Relaxed structures: P42/mnm NiF2(110) on Fd-3m Si(110)

3 cells of NiF2(110) on 3 of Si(110), with [1-10] along [1-1-2]; the film is strained by +2.5% and +1.8% in the plane and −0.6% along its normal. The learned potential PET-MAD placed the film on the substrate, for up to three pairs of terminations. DFT then relaxed up to 6 Å on each side of the interface, with the rest of the substrate held and the rest of the film rigid, and the same atoms of each slab alone.

The strained slab of P42/mnm NiF2(110) alone (72 F and 36 Ni atoms), relaxed in r2SCAN+rVV10:
108
Lattice="3.8403 5.431 0 -7.6806 5.431 0 0 0 32" pbc="T T F"
F 0.314 2.494 6.666
F -2.246 4.301 6.677
F -4.812 6.106 6.683
F -2.173 1.694 7.84
Ni -0.967 3.391 7.821
F -4.736 3.5 7.85
F 0.235 5.093 7.835
Ni -3.529 5.202 7.827
F -7.291 5.315 7.837
F -2.324 6.907 7.848
Ni -6.092 7.019 7.823
F -4.89 8.72 7.838
Ni 2.232 5.208 7.953
Ni -0.327 7.013 7.956
Ni -2.893 8.826 7.952
F 0.313 2.494 9.171
F -2.244 4.296 9.167
F -4.813 6.109 9.168
F 2.229 5.211 9.887
F -0.328 7.016 9.89
F -2.889 8.828 9.886
F -1.729 2.325 11.147
Ni 0.308 2.493 11.123
F -4.292 4.141 11.131
Ni -2.253 4.3 11.121
F -0.216 4.472 11.143
F -6.845 5.948 11.148
Ni -4.813 6.113 11.121
F -2.78 6.275 11.143
F -5.332 8.086 11.148
Ni 0.951 6.112 11.161
Ni -1.61 7.92 11.158
Ni -4.17 9.734 11.159
F 2.231 5.206 12.404
F -0.329 7.017 12.404
F -2.889 8.827 12.404
F 0.31 2.492 13.103
F -2.25 4.302 13.103
F -4.81 6.113 13.103
F -2.137 1.748 14.376
Ni -0.97 3.397 14.377
F -4.698 3.559 14.376
F 0.198 5.046 14.377
Ni -3.53 5.207 14.377
Ni 2.23 5.208 14.377
F -7.258 5.369 14.376
F -2.363 6.856 14.377
Ni -6.09 7.017 14.377
Ni -0.33 7.018 14.377
F -4.923 8.667 14.377
Ni -2.89 8.829 14.377
F 0.311 2.491 15.65
F -2.249 4.301 15.65
F -4.809 6.111 15.65
F 2.23 5.207 16.349
F -0.33 7.018 16.349
F -2.89 8.828 16.349
F -1.722 2.331 17.623
Ni 0.31 2.493 17.622
F -4.283 4.141 17.623
Ni -2.25 4.303 17.622
F -0.217 4.464 17.622
F -6.843 5.951 17.623
Ni -4.81 6.113 17.622
Ni 0.95 6.112 17.622
F -2.777 6.274 17.622
Ni -1.61 7.923 17.622
F -5.338 8.085 17.622
Ni -4.17 9.733 17.622
F 2.231 5.206 18.895
F -0.329 7.017 18.895
F -2.889 8.827 18.895
F 0.31 2.492 19.595
F -2.25 4.302 19.595
F -4.81 6.113 19.595
Ni -0.97 3.396 20.823
Ni -3.53 5.206 20.823
Ni -6.09 7.017 20.823
F -2.131 1.754 20.866
F -4.691 3.564 20.866
F 0.191 5.039 20.862
Ni 2.23 5.207 20.894
F -7.252 5.374 20.866
F -2.369 6.85 20.862
Ni -0.33 7.018 20.894
F -4.929 8.66 20.862
Ni -2.891 8.828 20.894
F 0.311 2.49 22.099
F -2.249 4.3 22.099
F -4.809 6.111 22.099
F 2.226 5.205 22.855
F -0.334 7.015 22.855
F -2.894 8.825 22.855
Ni 0.31 2.49 24.007
Ni -2.25 4.3 24.007
Ni -4.811 6.111 24.007
F -1.684 2.384 24.206
F -4.245 4.195 24.206
F -0.254 4.406 24.207
F -6.805 6.005 24.206
Ni 0.948 6.111 24.248
F -2.814 6.216 24.207
Ni -1.612 7.921 24.248
F -5.375 8.027 24.207
Ni -4.172 9.732 24.248
F 2.23 5.208 25.361
F -0.33 7.018 25.361
F -2.89 8.829 25.361
